Relaxed structures: Fm-3m SrCl2(110) on I-42d CuGaSe2(101)

3 cells of SrCl2(110) on 3 of CuGaSe2(101), with [001] along [11-1]; the film is strained by +3.6% and −2.5% in the plane and −1.1% along its normal. The learned potential PET-MAD placed the film on the substrate, for up to three pairs of terminations. DFT then relaxed up to 6 Å on each side of the interface, with the rest of the substrate held and the rest of the film rigid, and the same atoms of each slab alone.

The interface (48 Cl, 30 Cu, 30 Ga, 60 Se and 24 Sr atoms), relaxed in r2SCAN+rVV10:
192
Lattice="-2.7971 6.1885 0 -13.9858 -6.1885 0 0 0 57.6" pbc="T T F"
Se -15.368 -0.883 7.189
Se -9.774 -0.883 7.189
Se -4.179 -0.883 7.189
Se -12.672 -3.274 8.2
Se -9.874 2.914 8.2
Se -4.28 2.914 8.2
Ga -14.379 0.838 8.378
Ga -8.784 0.838 8.378
Ga -3.19 0.838 8.378
Ga -11.201 -1.532 8.974
Ga -5.606 -1.532 8.974
Ga -2.809 4.657 8.974
Se -12.502 0.423 9.753
Se -6.907 0.423 9.753
Se -1.313 0.423 9.753
Cu -13.873 -3.852 10.194
Cu -11.076 2.336 10.194
Cu -5.482 2.336 10.194
Se -15.382 -2.083 10.89
Se -9.787 -2.083 10.89
Se -6.99 4.105 10.89
Cu -14.018 -0.21 11.506
Cu -8.424 -0.21 11.506
Cu -2.829 -0.21 11.506
Se -12.592 -4.522 12.125
Se -9.795 1.666 12.125
Se -4.201 1.666 12.125
Ga -11.189 -2.662 12.766
Ga -8.392 3.527 12.766
Ga -2.797 3.527 12.766
Se -12.609 -0.798 13.389
Se -7.015 -0.798 13.389
Se -4.217 5.39 13.389
Ga -13.986 -5.124 14.013
Ga -11.189 1.065 14.013
Ga -5.594 1.065 14.013
Se -9.79 -3.251 14.656
Se -6.993 2.938 14.656
Se -1.399 2.938 14.656
Cu -13.986 -1.397 15.261
Cu -8.392 -1.397 15.261
Cu -5.594 4.791 15.261
Se -15.363 0.466 15.885
Se -9.768 0.466 15.885
Se -4.174 0.466 15.885
Cu -11.189 -3.859 16.508
Cu -8.392 2.329 16.508
Cu -2.797 2.329 16.508
Se -12.587 -2.006 17.113
Se -6.993 -2.006 17.113
Se -4.196 4.183 17.113
Ga -11.189 -0.133 17.756
Ga -5.594 -0.133 17.756
Ga -2.797 6.055 17.756
Se -12.609 1.73 18.38
Se -7.014 1.73 18.38
Se -1.42 1.73 18.38
Ga -13.986 -2.595 19.003
Ga -8.392 -2.595 19.003
Ga -5.594 3.593 19.003
Se -15.384 -0.722 19.646
Se -9.79 -0.722 19.646
Se -4.196 -0.722 19.646
Cu -13.986 1.131 20.251
Cu -8.392 1.131 20.251
Cu -2.797 1.131 20.251
Se -12.566 -3.194 20.875
Se -9.768 2.994 20.875
Se -4.174 2.994 20.875
Cu -11.189 -1.331 21.499
Cu -5.594 -1.331 21.499
Cu -2.797 4.858 21.499
Se -12.587 0.523 22.103
Se -6.993 0.523 22.103
Se -1.399 0.523 22.103
Ga -13.986 -3.793 22.746
Ga -11.189 2.396 22.746
Ga -5.594 2.396 22.746
Se -15.406 -1.93 23.37
Se -9.812 -1.93 23.37
Se -7.014 4.259 23.37
Ga -13.986 -0.066 23.994
Ga -8.392 -0.066 23.994
Ga -2.797 -0.066 23.994
Se -12.587 -4.382 24.637
Se -9.79 1.806 24.637
Se -4.196 1.806 24.637
Cu -11.189 -2.529 25.241
Cu -8.392 3.66 25.241
Cu -2.797 3.66 25.241
Se -12.566 -0.665 25.865
Se -6.971 -0.665 25.865
Se -4.174 5.523 25.865
Cu -13.986 -4.999 26.482
Cu -11.21 1.207 26.472
Cu -5.585 1.189 26.495
Se -9.784 -3.108 27.065
Se -6.99 3.039 27.099
Se -1.384 3.05 27.07
Ga -8.377 -1.262 27.734
Ga -5.588 4.892 27.734
Ga -13.973 -1.293 27.753
Se -15.381 0.593 28.323
Se -9.739 0.646 28.274
Se -4.151 0.629 28.339
Ga -11.192 -3.703 28.94
Ga -2.677 2.445 29.025
Ga -8.328 2.485 29.052
Se -6.873 -1.723 29.608
Se -4.154 4.315 29.62
Se -12.631 -1.904 29.699
Cu -11.46 0.097 29.682
Cu -0.354 0.293 29.818
Cu -5.831 0.476 29.928
Se -12.64 1.807 30.728
Cu -8.484 -2.548 31.048
Se -1.583 1.853 31.025
Cu -5.448 2.967 31.011
Se -7.387 1.752 31.109
Cu -14.067 -2.591 31.462
Cl -14.604 -0.936 33.062
Cl -4.538 3.159 33.135
Cl -8.539 -1.671 33.168
Sr -0.848 -0.293 33.332
Cl -13.045 -3.963 33.398
Sr -5.678 -2.425 33.388
Cl -3.834 -0.226 33.389
Cl -10.134 1.37 33.564
Sr -13.015 1.666 33.633
Sr -13.923 -2.415 35.735
Sr -9.194 -0.277 35.745
Cl -1.536 1.251 35.734
Sr -4.486 1.667 35.66
Cl -7.436 2.292 35.663
Cl -10.796 -2.827 35.848
Cl -6.268 -0.839 35.804
Cl -2.86 4.357 35.78
Cl -12.303 0.055 35.871
Sr -10.127 -4.46 38.191
Cl -13.146 -3.962 38.191
Sr -5.465 -2.397 38.191
Cl -8.484 -1.899 38.191
Cl -14.568 -0.832 38.191
Sr -0.803 -0.334 38.191
Cl -3.822 0.164 38.191
Cl -9.906 1.231 38.191
Cl -5.245 3.294 38.191
Cl -10.839 -2.895 40.625
Sr -13.857 -2.397 40.625
Cl -6.177 -0.832 40.625
Sr -9.195 -0.334 40.625
Cl -12.213 0.164 40.626
Cl -1.515 1.231 40.625
Sr -4.533 1.729 40.625
Cl -7.552 2.227 40.626
Cl -2.89 4.29 40.626
Sr -10.127 -4.46 43.059
Cl -13.146 -3.962 43.06
Sr -5.465 -2.397 43.059
Cl -8.484 -1.899 43.06
Cl -14.568 -0.832 43.059
Sr -0.803 -0.334 43.059
Cl -3.822 0.164 43.06
Cl -9.906 1.231 43.059
Cl -5.245 3.294 43.059
Cl -10.839 -2.895 45.494
Sr -13.857 -2.397 45.494
Cl -6.177 -0.832 45.494
Sr -9.195 -0.334 45.494
Cl -12.213 0.164 45.494
Cl -1.515 1.231 45.494
Sr -4.533 1.729 45.494
Cl -7.552 2.227 45.494
Cl -2.89 4.29 45.494
Cl -13.138 -3.978 47.892
Cl -8.476 -1.916 47.892
Cl -14.581 -0.808 47.888
Cl -3.814 0.147 47.892
Cl -9.919 1.255 47.888
Cl -5.257 3.318 47.888
Sr -10.129 -4.455 48.024
Sr -5.467 -2.393 48.024
Sr -0.805 -0.33 48.024
Sr -13.863 -2.392 50.14
Sr -9.201 -0.33 50.14
Sr -4.539 1.733 50.14
Cl -10.852 -2.86 50.417
Cl -6.19 -0.797 50.417
Cl -12.205 0.146 50.419
Cl -1.528 1.266 50.417
Cl -7.543 2.209 50.419
Cl -2.881 4.271 50.419

The strained slab of Fm-3m SrCl2(110) alone (48 Cl and 24 Sr atoms), relaxed in r2SCAN+rVV10:
72
Lattice="-2.7971 6.1885 0 -13.9858 -6.1885 0 0 0 30.24" pbc="T T F"
Cl -13.124 -3.989 6.543
Cl -8.462 -1.926 6.543
Cl -14.571 -0.807 6.546
Cl -3.8 0.136 6.543
Cl -9.909 1.256 6.546
Cl -5.247 3.319 6.546
Sr -10.12 -4.464 6.822
Sr -5.458 -2.401 6.822
Sr -0.796 -0.338 6.822
Sr -13.846 -2.401 8.938
Sr -9.184 -0.339 8.938
Sr -4.522 1.724 8.938
Cl -10.838 -2.88 9.073
Cl -6.176 -0.817 9.073
Cl -12.193 0.138 9.069
Cl -1.515 1.246 9.073
Cl -7.531 2.201 9.069
Cl -2.87 4.264 9.069
Sr -10.115 -4.469 11.468
Cl -13.133 -3.97 11.469
Sr -5.453 -2.406 11.468
Cl -8.472 -1.908 11.469
Cl -14.556 -0.841 11.468
Sr -0.791 -0.343 11.468
Cl -3.81 0.155 11.469
Cl -9.894 1.222 11.468
Cl -5.232 3.285 11.468
Cl -10.826 -2.904 13.903
Sr -13.844 -2.406 13.903
Cl -6.165 -0.841 13.903
Sr -9.182 -0.343 13.903
Cl -12.201 0.155 13.903
Cl -1.503 1.222 13.903
Sr -4.52 1.72 13.903
Cl -7.539 2.218 13.903
Cl -2.877 4.281 13.903
Sr -10.115 -4.469 16.337
Cl -13.133 -3.97 16.337
Sr -5.453 -2.406 16.337
Cl -8.472 -1.908 16.337
Cl -14.556 -0.841 16.337
Sr -0.791 -0.343 16.337
Cl -3.81 0.155 16.337
Cl -9.894 1.222 16.337
Cl -5.232 3.285 16.337
Cl -10.826 -2.904 18.771
Sr -13.844 -2.406 18.771
Cl -6.165 -0.841 18.771
Sr -9.182 -0.343 18.771
Cl -12.201 0.155 18.772
Cl -1.503 1.222 18.771
Sr -4.52 1.72 18.771
Cl -7.539 2.218 18.772
Cl -2.877 4.281 18.772
Cl -13.126 -3.987 21.169
Cl -8.464 -1.924 21.169
Cl -14.569 -0.817 21.166
Cl -3.802 0.138 21.169
Cl -9.907 1.246 21.166
Cl -5.245 3.309 21.166
Sr -10.116 -4.464 21.302
Sr -5.454 -2.401 21.302
Sr -0.793 -0.338 21.302
Sr -13.851 -2.401 23.417
Sr -9.189 -0.338 23.417
Sr -4.527 1.724 23.417
Cl -10.84 -2.869 23.694
Cl -6.178 -0.806 23.694
Cl -12.193 0.137 23.697
Cl -1.516 1.257 23.694
Cl -7.531 2.2 23.697
Cl -2.869 4.263 23.697

The interface (48 Cl, 30 Cu, 30 Ga, 60 Se and 24 Sr atoms), relaxed in r2SCAN+rVV10:
192
Lattice="-2.7971 6.1885 0 -13.9858 -6.1885 0 0 0 57.6" pbc="T T F"
Se -12.968 1.667 7.123
Se -7.374 1.667 7.123
Se -1.78 1.667 7.123
Cu -14.066 -5.806 7.813
Cu -11.269 0.382 7.813
Cu -5.675 0.382 7.813
Cu -14.308 -3.24 8.409
Cu -8.714 -3.24 8.409
Cu -5.917 2.949 8.409
Se -15.28 -0.962 8.706
Se -9.686 -0.962 8.706
Se -4.092 -0.962 8.706
Ga -13.901 1.01 9.215
Ga -8.307 1.01 9.215
Ga -2.712 1.01 9.215
Se -12.566 -3.348 9.959
Se -9.768 2.841 9.959
Se -4.174 2.84 9.959
Ga -11.184 -1.436 10.556
Ga -5.59 -1.436 10.556
Ga -2.793 4.752 10.556
Se -12.591 0.419 11.194
Se -6.996 0.419 11.194
Se -1.402 0.419 11.194
Cu -13.991 -3.923 11.798
Cu -11.194 2.265 11.798
Cu -5.6 2.265 11.798
Se -15.363 -2.063 12.421
Se -9.768 -2.063 12.421
Se -6.971 4.126 12.421
Cu -13.986 -0.2 13.045
Cu -8.392 -0.199 13.045
Cu -2.797 -0.199 13.045
Se -12.587 -4.535 13.65
Se -9.79 1.654 13.65
Se -4.196 1.654 13.65
Ga -11.189 -2.662 14.293
Ga -8.392 3.527 14.293
Ga -2.797 3.527 14.293
Se -12.609 -0.798 14.916
Se -7.015 -0.798 14.916
Se -4.217 5.39 14.916
Ga -13.986 -5.124 15.54
Ga -11.189 1.065 15.54
Ga -5.594 1.065 15.54
Se -9.79 -3.251 16.183
Se -6.993 2.938 16.183
Se -1.399 2.938 16.183
Cu -13.986 -1.397 16.788
Cu -8.392 -1.397 16.788
Cu -5.594 4.791 16.788
Se -15.363 0.466 17.412
Se -9.768 0.466 17.412
Se -4.174 0.466 17.412
Cu -11.189 -3.859 18.035
Cu -8.392 2.329 18.035
Cu -2.797 2.329 18.035
Se -12.587 -2.006 18.64
Se -6.993 -2.006 18.64
Se -4.196 4.183 18.64
Ga -11.189 -0.133 19.283
Ga -5.594 -0.133 19.283
Ga -2.797 6.055 19.283
Se -12.609 1.73 19.907
Se -7.014 1.73 19.907
Se -1.42 1.73 19.907
Ga -13.986 -2.595 20.531
Ga -8.392 -2.595 20.531
Ga -5.594 3.593 20.531
Se -15.384 -0.722 21.174
Se -9.79 -0.722 21.174
Se -4.196 -0.722 21.174
Cu -13.986 1.131 21.778
Cu -8.392 1.131 21.778
Cu -2.797 1.131 21.778
Se -12.566 -3.194 22.402
Se -9.768 2.994 22.402
Se -4.174 2.994 22.402
Cu -11.189 -1.331 23.026
Cu -5.594 -1.331 23.026
Cu -2.797 4.858 23.026
Se -12.587 0.523 23.63
Se -6.993 0.523 23.63
Se -1.399 0.523 23.63
Ga -13.986 -3.793 24.273
Ga -11.189 2.396 24.273
Ga -5.594 2.396 24.273
Se -15.406 -1.93 24.897
Se -9.812 -1.93 24.897
Se -7.014 4.259 24.897
Ga -13.986 -0.066 25.521
Ga -8.392 -0.066 25.521
Ga -2.797 -0.066 25.521
Se -12.599 -4.404 26.183
Se -9.777 1.803 26.155
Se -4.201 1.789 26.181
Cu -11.201 -2.548 26.815
Cu -8.375 3.653 26.785
Cu -2.825 3.664 26.754
Se -12.597 -0.674 27.4
Se -6.952 -0.651 27.357
Se -4.161 5.552 27.386
Cu -11.053 1.047 28.032
Cu -13.914 -4.995 28.142
Cu -5.48 1.115 28.126
Se -9.619 -3.181 28.49
Se -6.922 2.99 28.571
Se -1.39 3.039 28.577
Ga -8.419 -1.161 29.219
Ga -5.6 4.917 29.237
Ga -14.023 -1.26 29.292
Ga -11.587 -3.516 29.686
Se -9.861 0.562 30.019
Se -4.196 0.522 30.094
Se -15.4 0.574 30.102
Ga -8.483 2.502 30.335
Ga -2.854 2.475 30.4
Se -6.853 -1.693 30.893
Se -12.53 -1.878 31.036
Se -4.112 4.38 30.998
Cl -1.686 2.164 32.404
Cl -7.556 2.165 32.458
Cl -11.729 0.864 33.312
Sr -11.736 -4.688 33.385
Sr -2.662 -0.461 33.368
Cl -10.242 -2.225 33.459
Sr -7.452 -2.826 33.609
Cl -2.587 5.722 33.878
Cl -5.412 -0.708 33.964
Cl -12.857 -3.235 35.635
Cl -4.951 3.944 35.641
Sr -11.04 -0.631 35.748
Cl -3.184 1.11 35.783
Sr -6.351 1.336 35.785
Sr -1.768 3.672 35.767
Cl -8.094 -1.121 35.902
Cl -13.941 -0.077 35.858
Cl -9.287 1.907 35.858
Sr -11.971 -4.726 38.211
Sr -7.309 -2.664 38.211
Cl -10.328 -2.165 38.212
Sr -2.647 -0.601 38.211
Cl -5.666 -0.103 38.212
Cl -11.75 0.964 38.211
Cl -1.004 1.96 38.212
Cl -7.088 3.027 38.211
Cl -2.427 5.09 38.211
Cl -12.683 -3.161 40.646
Cl -8.021 -1.099 40.646
Sr -11.039 -0.601 40.646
Cl -14.057 -0.103 40.646
Cl -3.359 0.964 40.646
Sr -6.377 1.462 40.646
Cl -9.396 1.96 40.646
Sr -1.715 3.525 40.646
Cl -4.734 4.023 40.646
Sr -11.971 -4.726 43.08
Sr -7.309 -2.664 43.08
Cl -10.328 -2.165 43.08
Sr -2.647 -0.601 43.08
Cl -5.666 -0.103 43.08
Cl -11.75 0.964 43.08
Cl -1.004 1.96 43.08
Cl -7.088 3.027 43.08
Cl -2.427 5.09 43.08
Cl -12.683 -3.161 45.514
Cl -8.021 -1.099 45.514
Sr -11.039 -0.601 45.514
Cl -14.057 -0.103 45.515
Cl -3.359 0.964 45.514
Sr -6.377 1.462 45.514
Cl -9.396 1.96 45.515
Sr -1.715 3.525 45.514
Cl -4.734 4.023 45.515
Cl -10.32 -2.182 47.912
Cl -5.658 -0.119 47.912
Cl -11.763 0.988 47.908
Cl -0.996 1.944 47.912
Cl -7.101 3.051 47.908
Cl -2.439 5.114 47.908
Sr -11.973 -4.722 48.045
Sr -7.311 -2.659 48.045
Sr -2.649 -0.596 48.045
Sr -11.045 -0.596 50.161
Sr -6.383 1.467 50.161
Sr -1.721 3.53 50.161
Cl -12.696 -3.126 50.437
Cl -8.034 -1.063 50.437
Cl -14.049 -0.121 50.44
Cl -3.372 0.999 50.437
Cl -9.387 1.942 50.44
Cl -4.725 4.005 50.44
